Relaxed structures from a DFT study of F on O's site in a stack of amorphous HfO2 between Ti3AlC(001) electrodes

They can include metastable forms and reference structures, such as a clean host or a free molecule. Learned potentials proposed many of the starting structures, and made any amorphous part.

A periodic cell (Al24C16FHf63O125Ti56, net moment 0.8 μB), relaxed in r2SCAN:
285
Lattice="11.7866 0 0 0 11.7866 0 0.6227 -0.4848 26.7096" pbc="T T T"
Al 10.2 2.449 0.043
Ti 1.827 8.118 0.009
Al 7.435 11.068 0.019
Al 4.398 2.122 0.081
Al 1.639 10.849 0.078
Al 7.413 5.13 0.242
Al 4.548 7.978 0.178
Ti 0.064 6.66 1.818
Ti 8.951 9.586 1.772
Ti 8.929 0.799 1.937
Ti 0.061 3.702 1.937
Ti 2.983 3.667 1.867
Ti 5.944 0.705 1.957
C 1.538 2.187 2.001
C 4.486 5.122 2.039
C 10.373 5.184 1.963
Ti 2.971 6.542 2.028
Ti 8.978 6.701 1.951
C 7.468 8.103 1.966
Ti 0.1 9.591 1.994
Ti 5.996 9.567 2.006
C 4.479 11.002 1.993
C 10.387 11.06 2
Ti 2.988 0.671 2.064
C 7.411 2.211 2.066
Ti 8.884 3.714 2.132
C 1.549 8.08 2.083
Ti 0.071 0.728 2.221
Ti 5.919 3.629 2.156
Ti 5.987 6.604 2.206
Ti 3.069 9.491 2.211
Ti 7.543 8.259 4.049
Ti 7.402 2.064 4.135
Al 4.471 2.166 4.111
Al 10.356 2.239 4.101
Ti 1.589 2.338 4.079
Ti 4.332 5.042 4.12
Al 1.52 5.126 4.104
Al 7.471 5.13 4.099
Ti 10.526 5.236 4.069
Ti 1.445 7.929 4.13
Al 4.503 8.063 4.104
Al 10.399 8.121 4.052
Al 1.534 11.022 4.111
Ti 10.232 11.003 4.087
Ti 4.621 11.081 4.104
Al 7.437 11.058 4.09
Ti 5.972 6.606 5.97
Ti 8.931 6.66 6.041
Ti 3.047 9.529 6.032
Ti 3.001 0.718 6.132
Ti 11.784 0.798 6.052
C 1.527 2.203 6.118
Ti 5.95 3.648 6.139
Ti 8.95 3.641 6.139
C 10.385 5.175 6.139
C 7.422 8.103 6.111
Ti 11.825 9.568 6.113
C 7.413 2.2 6.21
C 4.494 5.125 6.208
Ti 2.987 6.555 6.218
C 1.548 8.098 6.203
Ti 5.986 9.602 6.24
C 4.47 11.021 6.2
C 10.366 11.075 6.161
Ti 5.924 0.729 6.328
Ti 3.071 3.594 6.344
Ti 11.882 3.719 6.314
Ti 8.857 9.626 6.289
Ti 8.86 0.723 6.353
Ti 11.874 6.625 6.389
Al 7.447 5.212 7.939
Al 4.571 7.947 7.975
Al 10.301 8.112 8.041
Al 1.48 11.086 7.952
Al 1.682 5.115 8.109
Al 4.416 2.024 8.218
Ti 1.501 2.072 8.172
Al 10.371 2.245 8.211
Ti 10.16 5.228 8.204
Ti 7.429 7.918 8.191
Ti 1.776 8.479 8.22
Al 7.326 11.108 8.239
Ti 7.391 2.435 8.285
Ti 4.842 5.062 8.302
Ti 4.2 10.922 8.311
Ti 10.407 10.96 8.272
O 4.068 1.14 9.947
O 1.625 5.313 9.932
Hf 11.92 6.924 9.926
O 6.723 11.214 9.963
O 1.233 2.245 10.114
O 10.507 2.655 10.059
O 10.627 5.344 10.121
Hf 3.367 6.612 10.175
O 7.406 8.096 10.235
O 4.197 10.096 10.154
O 10.193 10.804 10.248
O 7.301 2.421 10.29
O 4.698 4.965 10.571
O 1.845 8.076 10.61
Hf 6.554 6.164 10.722
Hf 9.338 8.975 10.736
Hf 11.244 0.712 10.839
Hf 12.027 3.969 10.859
O 1.342 -0.175 10.98
Hf 5.935 1.033 11.007
Hf 5.953 9.535 11.038
O 4.996 7.53 11.162
Hf 2.48 9.981 11.166
O 8.252 5.238 11.43
O 10.915 7.935 11.394
Hf 2.67 1.594 11.46
Hf 8.699 3.153 11.643
O 9.53 1.337 11.819
O 0.378 5.876 12.011
O 8.077 10.081 12.01
O 4.509 2.457 12.108
O 2.101 3.62 12.124
O 5.4 11.177 12.168
O 10.549 3.967 12.376
Hf 10.041 6.066 12.399
Hf 4.037 4.377 12.523
O 8.72 7.642 12.5
O 0.787 1.623 12.641
O 3.054 6.355 12.561
O 2.983 -0.04 12.746
O 7.135 1.075 12.668
O 3.648 9.191 12.747
O 10.985 11.408 12.681
O 1.113 9.551 12.821
Hf 1.153 7.531 12.932
O 6.165 8.71 12.915
Hf 8.965 -0.163 12.989
O 5.691 5.623 13.024
O 7.6 3.477 13.3
Hf 4.616 7.533 13.456
Hf 1.024 11.467 13.528
Hf 7.877 8.735 13.909
O 11.179 7.157 13.963
Hf 4.585 10.827 13.973
Hf 1.069 3.087 14.084
O 9.539 9.958 14.25
O 9.184 5.56 14.35
Hf 6.816 1.869 14.511
O 3.017 4.019 14.482
Hf 7.054 5.031 14.548
O 8.736 0.988 14.611
O 6.825 10.604 14.58
O 4.874 0.966 14.76
O 2.043 7.592 14.756
O 11.23 2.442 14.895
O 5.558 3.485 14.895
O 6.89 7.213 14.914
O 2.077 1.581 15.034
O 4.657 8.979 15.144
O 2.724 10.729 15.199
O 0.703 4.98 15.278
O 4.329 6.543 15.361
O 11.989 11.152 15.352
Hf 10.745 6.05 15.577
Hf 3.877 2.547 15.775
O 8.153 3.217 15.787
Hf 2.587 5.678 15.881
Hf 10.601 9.813 15.925
Hf 9.818 1.842 16.052
Hf 2.837 8.878 16.107
O 8.617 8.968 16.348
Hf 7.559 10.812 16.433
O 6.853 0.933 16.489
O 9.569 -0.285 16.56
O 6.701 5.285 16.602
O 11.168 7.875 16.594
F 10.369 3.994 16.75
Hf 5.804 7.507 16.683
Hf 1.701 0.076 16.807
O 3.483 4.316 17.005
O 9.293 6.233 17.031
O 2.024 7.085 17.344
O 6.182 9.633 17.255
O 1.389 9.817 17.282
O 11.541 1.016 17.393
Hf 8.367 4.452 17.397
O 2.269 2.041 17.456
O 4.933 2.359 17.62
O 3.674 -0.214 17.681
O 3.986 8.666 17.837
O 9.011 1.921 18.024
O 4.787 6.347 17.981
Hf 9.133 7.975 18.126
O 10.462 9.749 18.134
O 7.168 7.361 18.275
Hf 6.931 1.488 18.405
Hf 0.5 8.357 18.413
Hf 4.997 4.375 18.452
O 7.894 11.415 18.511
Hf 9.933 -0.013 18.632
O 6.998 3.548 18.677
Hf 4.949 10.31 18.735
Hf 0.601 2.378 18.757
Hf 3.544 1.434 19.07
O 11.812 4.244 19.088
O 1.668 0.289 19.163
O 8.961 4.956 19.295
Hf 3.357 7.107 19.276
O 10.752 7.223 19.35
O 5.459 0.474 19.494
O 3.536 5.173 19.808
O 10.893 1.515 19.854
O 1.508 7.441 19.894
O 2.081 2.729 20.031
O 8.53 8.546 19.993
O 4.818 2.965 20.113
O 6.094 5.336 20.136
O 0.479 9.688 20.068
Hf 10.691 5.311 20.229
O 6.225 9.564 20.191
Hf 6.761 7.369 20.302
O 3.591 9.959 20.278
O 7.665 1.917 20.699
Hf 7.666 4.089 20.679
O 4.712 7.608 20.692
O 9.382 11.402 20.665
Hf 1.874 10.967 20.966
O 3.479 0.856 21.136
Hf 9.63 1.527 21.349
O 9.682 3.672 21.427
O 8.088 6.107 21.426
Hf 8.047 9.991 21.377
Hf 11.635 8.337 21.509
Hf 5.379 1.505 21.607
Hf 4.544 4.78 21.579
O 0.864 0.735 21.83
O 11.326 6.218 21.893
Hf 4.843 9.449 21.947
Hf 1.932 2.442 22.012
O 6.198 11.306 22.073
O 6.299 3.477 22.217
O 6.887 8.383 22.268
O 9.833 8.867 22.275
O 3.758 3.124 22.514
O 0.588 3.831 22.603
O 3.067 5.633 22.635
O 1.38 7.697 22.57
O 0.657 10.091 22.605
O 5.684 6.031 22.837
O 3.208 10.544 22.763
O 10.524 1.654 23.095
Hf 7.536 6.592 23.315
O 8.369 10.68 23.291
Hf 1.136 5.812 23.416
O 4.035 8.248 23.359
Hf 10.421 3.808 23.569
O 5.145 1.33 23.67
O 8.427 4.623 23.658
Hf 12.095 0.21 23.788
O 2.183 1.521 23.914
Hf 2.08 9.003 23.938
Hf 6.898 -0.102 24.199
Hf 6.858 3.504 24.298
Hf 4.178 6.435 24.311
Hf 9.69 9.26 24.306
Hf 3.664 -0.039 24.613
O 7.733 1.744 24.598
O 4.999 4.435 24.647
O 11.297 5.31 24.581
O 5.31 10.513 24.569
Hf 3.571 2.977 24.736
O 8.457 7.671 24.69
O 11.405 8.258 24.742
O 10.699 10.927 24.686
O 2.209 7.07 24.811
O 2.235 4.51 24.86
O 1.739 10.878 24.909
O 10.353 3.079 25.367
O 11.963 1.024 25.686
Ti 10.925 4.684 26.549
Al 11.242 7.779 26.523
Ti 7.898 7.472 26.593
Ti 5.146 10.258 26.607
Ti 1.835 1.516 26.67
Ti 7.958 1.806 26.696
Al 2.101 4.604 26.703
Ti 5.401 4.7 26.679
Ti 11.129 10.992 26.661

A periodic cell (Al24C16FHf63O125Ti56, net moment 0.7 μB), relaxed in r2SCAN:
285
Lattice="11.7866 0 0 0 11.7866 0 0.6227 -0.4848 26.7096" pbc="T T T"
Al 10.196 2.45 0.033
Al 1.473 5.101 0.001
Ti 1.804 8.127 0.013
Al 7.444 11.073 0.009
Al 4.386 2.143 0.08
Al 1.643 10.864 0.071
Al 7.404 5.137 0.238
Al 4.544 7.99 0.186
Ti 0.059 6.657 1.823
Ti 8.941 9.588 1.785
Ti 8.932 0.799 1.936
Ti 0.053 3.697 1.937
Ti 2.975 3.674 1.874
Ti 8.975 6.703 1.944
Ti 5.944 0.702 1.951
C 1.535 2.187 1.997
C 4.481 5.124 2.048
C 10.369 5.182 1.969
Ti 2.97 6.548 2.036
C 7.463 8.102 1.978
Ti 0.092 9.584 1.986
Ti 5.995 9.569 2.01
C 4.476 11.003 1.999
C 10.384 11.057 2.004
Ti 2.99 0.676 2.061
C 7.408 2.21 2.062
Ti 8.879 3.714 2.135
C 1.544 8.08 2.092
Ti 0.078 0.718 2.219
Ti 5.915 3.63 2.155
Ti 5.984 6.606 2.211
Ti 3.064 9.494 2.209
Ti 7.398 2.06 4.131
Al 4.474 2.162 4.117
Al 10.36 2.225 4.097
Ti 1.593 2.329 4.075
Ti 4.333 5.04 4.13
Al 1.516 5.121 4.111
Al 7.466 5.132 4.101
Ti 10.515 5.234 4.081
Ti 1.438 7.925 4.141
Al 4.497 8.059 4.116
Al 10.392 8.107 4.068
Ti 7.54 8.241 4.064
Al 1.532 11.008 4.115
Al 7.436 11.047 4.097
Ti 10.238 10.982 4.094
Ti 4.615 11.074 4.112
Ti 11.789 0.775 6.046
Ti 5.97 6.592 5.989
Ti 3.001 0.705 6.133
C 1.528 2.187 6.111
Ti 8.95 3.63 6.101
Ti 8.918 6.631 6.084
C 7.418 8.085 6.13
Ti 3.037 9.518 6.054
Ti 11.817 9.546 6.134
C 7.419 2.183 6.2
Ti 5.966 3.649 6.15
C 4.494 5.111 6.222
C 10.385 5.156 6.161
Ti 2.983 6.542 6.232
C 1.542 8.082 6.217
C 4.469 11.009 6.214
C 10.366 11.055 6.175
Ti 5.925 0.723 6.327
Ti 8.86 0.704 6.334
Ti 3.07 3.583 6.349
Ti 11.877 3.699 6.305
Ti 5.979 9.583 6.251
Ti 8.857 9.604 6.303
Ti 11.864 6.607 6.417
Al 7.457 5.168 8.005
Al 4.563 7.929 7.994
Al 1.473 11.066 7.958
Al 1.668 5.095 8.114
Al 10.3 8.097 8.079
Al 4.423 2.012 8.218
Ti 1.5 2.062 8.163
Al 10.386 2.211 8.186
Ti 10.155 5.178 8.24
Ti 7.432 7.903 8.215
Ti 1.746 8.451 8.244
Al 7.319 11.079 8.231
Ti 7.393 2.406 8.275
Ti 4.829 5.032 8.32
Ti 4.197 10.926 8.332
Ti 10.387 10.972 8.298
O 4.043 1.05 9.919
O 6.678 11.161 9.941
O 1.619 5.27 9.951
Hf 11.898 6.865 9.953
O 1.321 2.308 10.093
O 10.594 2.655 10.102
O 4.15 10.024 10.144
O 10.6 5.237 10.234
Hf 3.364 6.558 10.213
O 7.309 2.3 10.297
O 7.409 8.073 10.273
O 10.14 10.837 10.289
O 4.701 4.944 10.609
O 1.829 8.036 10.642
Hf 6.524 6.156 10.776
Hf 9.308 8.989 10.786
O 1.3 -0.174 10.933
Hf 11.214 0.716 10.894
Hf 0.352 3.95 10.947
Hf 5.906 0.979 10.998
Hf 5.927 9.505 11.042
Hf 8.818 3.328 11.132
O 4.972 7.533 11.162
Hf 2.443 9.976 11.177
Hf 2.686 1.569 11.442
O 10.881 7.898 11.39
O 8.277 5.332 11.474
O 9.515 1.534 11.943
O 0.402 5.864 12.049
O 8.046 10.102 12.021
O 4.531 2.403 12.062
O 5.316 11.123 12.14
O 2.176 3.603 12.167
Hf 10.057 6.115 12.424
O 0.799 1.645 12.585
O 10.584 3.931 12.561
O 3.084 6.286 12.577
O 8.752 7.673 12.604
O 2.936 -0.08 12.725
O 7.034 0.968 12.689
Hf 4.149 4.295 12.668
O 10.946 11.47 12.698
O 3.578 9.141 12.774
O 1.055 9.554 12.818
O 5.766 5.654 12.927
O 6.141 8.703 12.934
Hf 8.908 -0.079 13.005
Hf 1.204 7.531 12.951
O 7.804 3.433 13.144
Hf 4.595 7.507 13.451
Hf 0.991 11.471 13.545
O 11.196 7.16 13.978
Hf 7.853 8.79 13.957
Hf 4.575 10.793 13.984
Hf 1.132 3.066 14.081
O 9.477 10.051 14.232
Hf 9.576 3.064 14.31
O 9.285 5.384 14.347
Hf 6.727 1.846 14.449
O 8.742 1.215 14.541
O 3.006 3.985 14.529
O 5.466 3.542 14.562
Hf 6.986 5.047 14.571
O 6.77 10.654 14.571
O 4.804 0.976 14.738
O 11.306 2.362 14.83
O 2.109 7.577 14.758
O 6.944 7.161 14.922
O 2.086 1.531 15.012
O 4.675 8.911 15.161
O 2.766 10.699 15.2
O 0.742 4.992 15.306
O 4.408 6.418 15.281
O 12.043 11.072 15.36
O 7.934 3.398 15.6
Hf 10.815 6.089 15.634
Hf 3.807 2.504 15.81
Hf 2.628 5.69 15.906
Hf 10.55 9.861 15.921
Hf 2.852 8.889 16.139
O 8.567 8.916 16.261
O 6.808 0.973 16.394
F 10.266 4.023 16.359
Hf 7.564 10.858 16.429
O 9.513 11.447 16.514
O 11.18 7.884 16.599
O 6.66 5.242 16.657
Hf 5.838 7.511 16.679
Hf 1.706 0.048 16.842
O 3.494 4.307 17.013
O 9.296 6.184 17.034
O 6.193 9.621 17.234
O 2.043 7.106 17.337
O 1.457 9.827 17.341
O 2.305 2.045 17.417
Hf 8.414 4.343 17.398
O 11.69 0.819 17.521
O 4.959 2.401 17.587
O 3.746 -0.164 17.661
O 4.739 6.391 17.935
O 3.995 8.717 17.862
O 8.895 2.058 18.069
Hf 9.142 7.981 18.09
O 10.438 9.718 18.098
Hf 6.89 1.53 18.309
O 7.164 7.375 18.269
O 7.786 -0.314 18.431
Hf 9.871 0.257 18.426
Hf 5.028 4.433 18.429
Hf 0.47 8.416 18.415
Hf 0.598 2.4 18.683
O 6.977 3.579 18.702
Hf 5.001 10.355 18.716
O 11.752 4.279 18.894
Hf 3.56 1.466 19.081
O 1.79 0.291 19.195
O 8.957 4.967 19.282
Hf 3.353 7.164 19.276
O 10.749 7.218 19.332
O 5.458 0.542 19.525
O 10.893 1.651 19.819
O 3.539 5.231 19.798
O 1.499 7.481 19.892
O 2.039 2.774 19.994
O 8.553 8.551 19.968
O 4.796 3.024 20.109
O 6.098 5.383 20.134
O 0.488 9.72 20.079
Hf 10.713 5.308 20.168
O 6.271 9.606 20.183
Hf 6.783 7.402 20.295
O 3.643 10.007 20.281
O 9.354 -0.314 20.534
Hf 7.672 4.115 20.684
O 4.733 7.652 20.683
O 7.641 1.962 20.813
Hf 1.907 10.989 20.955
O 3.484 0.926 21.16
Hf 9.631 1.543 21.312
Hf 8.111 10.032 21.312
O 9.695 3.707 21.415
O 8.096 6.131 21.428
Hf 11.66 8.344 21.49
Hf 5.415 1.557 21.584
Hf 4.535 4.822 21.56
O 0.863 0.742 21.818
O 11.364 6.217 21.844
Hf 4.89 9.489 21.93
Hf 1.936 2.45 21.973
O 6.191 11.33 22.081
O 6.263 3.544 22.218
O 9.855 8.898 22.246
O 6.915 8.415 22.257
O 3.728 3.185 22.522
O 0.595 3.841 22.602
O 3.067 5.679 22.643
O 1.379 7.718 22.587
O 0.687 10.106 22.624
O 5.679 6.072 22.849
O 3.243 10.578 22.764
O 10.524 1.658 23.073
O 8.411 10.742 23.235
Hf 7.535 6.614 23.298
Hf 1.124 5.824 23.408
O 4.06 8.286 23.362
Hf 10.419 3.806 23.549
O 5.178 1.387 23.664
O 8.41 4.622 23.654
Hf 12.105 0.217 23.773
O 2.188 1.539 23.902
Hf 2.125 9.035 23.915
Hf 6.924 -0.08 24.159
Hf 6.838 3.501 24.282
Hf 4.173 6.465 24.301
Hf 9.683 9.276 24.274
Hf 3.69 0.001 24.591
O 7.741 1.758 24.613
O 11.284 5.314 24.568
O 5.33 10.554 24.584
Hf 3.554 3.013 24.719
O 4.992 4.466 24.658
O 8.438 7.698 24.687
O 10.724 10.917 24.686
O 2.215 7.104 24.81
O 11.341 8.232 24.756
O 2.222 4.537 24.867
O 1.779 10.904 24.91
O 10.354 3.084 25.36
O 11.964 1.024 25.683
Ti 10.923 4.684 26.543
Al 11.203 7.763 26.527
Ti 7.899 7.493 26.596
Ti 5.163 10.284 26.61
Ti 1.832 1.523 26.666
Ti 7.957 1.806 26.695
Ti 5.387 4.712 26.685
Ti 11.123 10.99 26.659

A periodic cell (Al24C16FHf63O125Ti56, net moment 0.9 μB), relaxed in r2SCAN:
285
Lattice="11.7866 0 0 0 11.7866 0 0.6227 -0.4848 26.7096" pbc="T T T"
Al 10.197 2.448 0.044
Ti 1.828 8.115 0.012
Al 7.434 11.068 0.023
Al 4.394 2.115 0.085
Al 1.641 10.843 0.078
Al 7.413 5.128 0.245
Al 4.547 7.977 0.183
Ti 0.063 6.658 1.821
Ti 8.951 9.583 1.773
Ti 8.928 0.797 1.94
Ti 0.061 3.7 1.939
Ti 2.983 3.664 1.87
Ti 5.942 0.703 1.962
C 1.537 2.184 2.003
C 4.485 5.12 2.042
C 10.373 5.181 1.965
Ti 2.97 6.539 2.032
Ti 8.977 6.698 1.954
C 7.467 8.101 1.968
Ti 0.1 9.589 1.997
Ti 5.996 9.565 2.009
C 4.479 11 1.996
C 10.386 11.058 2.003
Ti 2.986 0.667 2.068
C 7.411 2.208 2.068
Ti 8.884 3.711 2.134
C 1.549 8.078 2.086
Ti 0.069 0.727 2.226
Ti 5.919 3.627 2.158
Ti 5.987 6.603 2.209
Ti 3.069 9.489 2.214
Ti 7.403 2.063 4.138
Al 4.471 2.164 4.114
Al 10.355 2.237 4.104
Ti 1.588 2.336 4.082
Ti 4.331 5.04 4.122
Al 1.52 5.124 4.108
Al 7.471 5.128 4.101
Ti 10.525 5.234 4.071
Ti 1.444 7.927 4.133
Al 4.503 8.061 4.107
Al 10.398 8.119 4.054
Ti 7.543 8.257 4.051
Al 1.533 11.02 4.114
Ti 10.231 11 4.09
Ti 4.62 11.079 4.107
Al 7.436 11.057 4.094
Ti 5.972 6.604 5.973
Ti 8.931 6.659 6.044
Ti 3.047 9.527 6.035
Ti 3.001 0.717 6.135
Ti 11.784 0.796 6.054
C 1.527 2.201 6.121
Ti 5.95 3.646 6.142
Ti 8.95 3.639 6.143
C 10.384 5.173 6.141
C 7.422 8.101 6.113
Ti 11.824 9.566 6.115
C 7.412 2.199 6.214
C 4.493 5.123 6.211
Ti 2.987 6.554 6.221
C 1.548 8.097 6.205
Ti 5.986 9.6 6.244
C 4.47 11.02 6.204
C 10.366 11.074 6.164
Ti 5.924 0.727 6.33
Ti 3.071 3.593 6.347
Ti 11.881 3.717 6.318
Ti 8.857 9.624 6.292
Ti 8.859 0.722 6.356
Ti 11.874 6.623 6.392
Al 7.447 5.21 7.942
Al 4.571 7.945 7.978
Al 10.301 8.111 8.043
Al 1.48 11.084 7.953
Al 1.682 5.114 8.111
Al 4.416 2.022 8.221
Ti 1.501 2.07 8.175
Al 10.37 2.242 8.215
Ti 10.16 5.226 8.206
Ti 7.429 7.916 8.193
Ti 1.775 8.477 8.222
Al 7.326 11.107 8.242
Ti 7.39 2.433 8.29
Ti 4.841 5.06 8.305
Ti 4.199 10.924 8.316
Ti 10.405 10.961 8.276
O 4.066 1.128 9.948
O 1.625 5.311 9.933
Hf 11.92 6.923 9.928
O 6.718 11.212 9.964
O 1.232 2.244 10.116
O 10.506 2.656 10.064
O 10.629 5.343 10.124
Hf 3.367 6.61 10.18
O 7.406 8.092 10.237
O 4.194 10.087 10.154
O 7.303 2.416 10.295
O 10.192 10.802 10.252
O 4.696 4.961 10.573
O 1.845 8.076 10.613
Hf 6.554 6.162 10.727
Hf 9.336 8.973 10.739
Hf 11.242 0.711 10.844
Hf 12.031 3.97 10.863
O 1.339 -0.177 10.982
Hf 5.934 1.031 11.013
Hf 5.951 9.533 11.038
O 4.996 7.527 11.165
Hf 2.48 9.98 11.172
O 8.254 5.24 11.434
O 10.913 7.934 11.395
Hf 2.668 1.59 11.461
Hf 8.707 3.158 11.637
O 9.525 1.337 11.823
O 0.381 5.878 12.012
O 8.075 10.079 12.011
O 4.509 2.452 12.106
O 2.102 3.618 12.125
O 5.394 11.171 12.168
O 10.554 3.968 12.38
Hf 10.045 6.069 12.402
Hf 4.038 4.373 12.527
O 8.72 7.642 12.503
O 0.786 1.622 12.643
O 3.056 6.35 12.564
O 2.98 -0.045 12.748
O 7.128 1.062 12.676
O 10.982 11.408 12.684
O 3.643 9.184 12.752
O 1.11 9.55 12.824
Hf 1.158 7.53 12.936
O 6.163 8.71 12.915
Hf 8.961 -0.165 12.992
O 5.695 5.619 13.021
O 7.605 3.469 13.297
Hf 4.619 7.529 13.46
Hf 1.021 11.466 13.532
Hf 7.875 8.734 13.912
O 11.181 7.155 13.966
Hf 4.585 10.823 13.976
Hf 1.068 3.084 14.087
O 9.539 9.955 14.252
O 9.185 5.559 14.352
Hf 6.815 1.864 14.513
O 3.016 4.016 14.484
Hf 7.059 5.025 14.543
O 8.736 0.985 14.615
O 6.823 10.6 14.583
O 4.872 0.962 14.763
O 2.042 7.588 14.76
O 11.23 2.437 14.898
O 5.557 3.482 14.89
O 6.886 7.211 14.91
O 2.076 1.577 15.035
O 4.657 8.975 15.147
O 2.723 10.725 15.202
O 0.702 4.977 15.28
O 4.329 6.537 15.362
O 11.988 11.15 15.355
Hf 10.746 6.048 15.58
Hf 3.876 2.543 15.776
O 8.151 3.214 15.788
Hf 2.586 5.674 15.884
Hf 10.6 9.81 15.927
Hf 9.817 1.84 16.055
Hf 2.837 8.875 16.111
O 8.616 8.964 16.349
Hf 7.557 10.809 16.438
O 6.852 0.929 16.491
O 9.568 -0.288 16.563
O 6.704 5.285 16.596
O 11.168 7.873 16.596
Hf 5.805 7.5 16.683
Hf 1.7 0.072 16.81
F 10.366 3.99 16.75
O 3.481 4.312 17.007
O 9.295 6.23 17.034
O 2.024 7.081 17.347
O 6.182 9.627 17.258
O 1.388 9.814 17.285
O 11.54 1.012 17.396
Hf 8.365 4.451 17.396
O 2.269 2.036 17.458
O 4.931 2.355 17.623
O 3.673 -0.219 17.684
O 3.985 8.661 17.841
O 9.01 1.917 18.026
O 4.788 6.341 17.983
Hf 9.133 7.973 18.128
O 10.461 9.746 18.137
O 7.169 7.356 18.277
Hf 6.93 1.485 18.408
Hf 0.5 8.353 18.415
Hf 4.992 4.37 18.456
O 7.893 11.411 18.514
Hf 9.933 -0.016 18.634
O 6.995 3.547 18.675
Hf 4.948 10.305 18.738
Hf 0.601 2.374 18.759
Hf 3.543 1.428 19.072
O 11.811 4.24 19.09
O 1.667 0.286 19.167
O 8.96 4.951 19.295
Hf 3.356 7.102 19.277
O 10.752 7.22 19.352
O 5.458 0.47 19.497
O 3.534 5.168 19.811
O 10.893 1.512 19.856
O 1.508 7.438 19.896
O 2.082 2.726 20.033
O 8.528 8.544 19.994
O 4.818 2.961 20.116
O 6.092 5.332 20.138
O 0.478 9.685 20.071
Hf 10.69 5.307 20.229
O 6.225 9.56 20.194
Hf 6.761 7.366 20.303
O 3.591 9.955 20.282
O 7.664 1.915 20.698
Hf 7.665 4.086 20.678
O 4.711 7.604 20.694
O 9.381 11.4 20.669
Hf 1.873 10.963 20.968
O 3.478 0.853 21.139
Hf 9.63 1.525 21.351
O 9.681 3.669 21.429
O 8.087 6.104 21.426
Hf 8.046 9.988 21.379
Hf 11.635 8.332 21.51
Hf 5.378 1.5 21.609
Hf 4.545 4.776 21.582
O 0.864 0.731 21.832
O 11.326 6.213 21.895
Hf 4.842 9.444 21.95
Hf 1.933 2.438 22.012
O 6.201 11.303 22.074
O 6.301 3.472 22.22
O 6.886 8.38 22.27
O 9.833 8.861 22.277
O 3.758 3.121 22.518
O 0.59 3.827 22.606
O 3.068 5.63 22.638
O 1.381 7.694 22.571
O 0.655 10.088 22.609
O 5.686 6.026 22.841
O 3.207 10.539 22.767
O 10.524 1.653 23.097
Hf 7.538 6.593 23.315
O 8.368 10.674 23.295
Hf 1.138 5.809 23.418
O 4.035 8.244 23.362
Hf 10.423 3.806 23.57
O 5.141 1.322 23.67
O 8.431 4.625 23.66
Hf 12.094 0.207 23.79
O 2.182 1.517 23.917
Hf 2.077 8.999 23.943
Hf 6.896 -0.104 24.2
Hf 6.862 3.51 24.3
Hf 4.179 6.433 24.314
Hf 9.692 9.257 24.307
Hf 3.664 -0.045 24.613
O 7.728 1.744 24.598
O 11.299 5.308 24.583
O 5.312 10.508 24.571
Hf 3.57 2.973 24.738
O 5 4.429 24.652
O 8.456 7.671 24.693
O 11.409 8.256 24.743
O 10.697 10.926 24.688
O 2.209 7.066 24.815
O 2.236 4.506 24.863
O 1.737 10.877 24.911
O 10.352 3.078 25.368
O 11.962 1.021 25.689
Al 11.244 7.778 26.525
Ti 10.926 4.684 26.55
Ti 7.896 7.466 26.595
Ti 5.143 10.255 26.61
Ti 1.835 1.513 26.673
Ti 7.953 1.805 26.698
Al 2.102 4.601 26.707
Ti 5.4 4.7 26.682
Ti 11.127 10.989 26.663
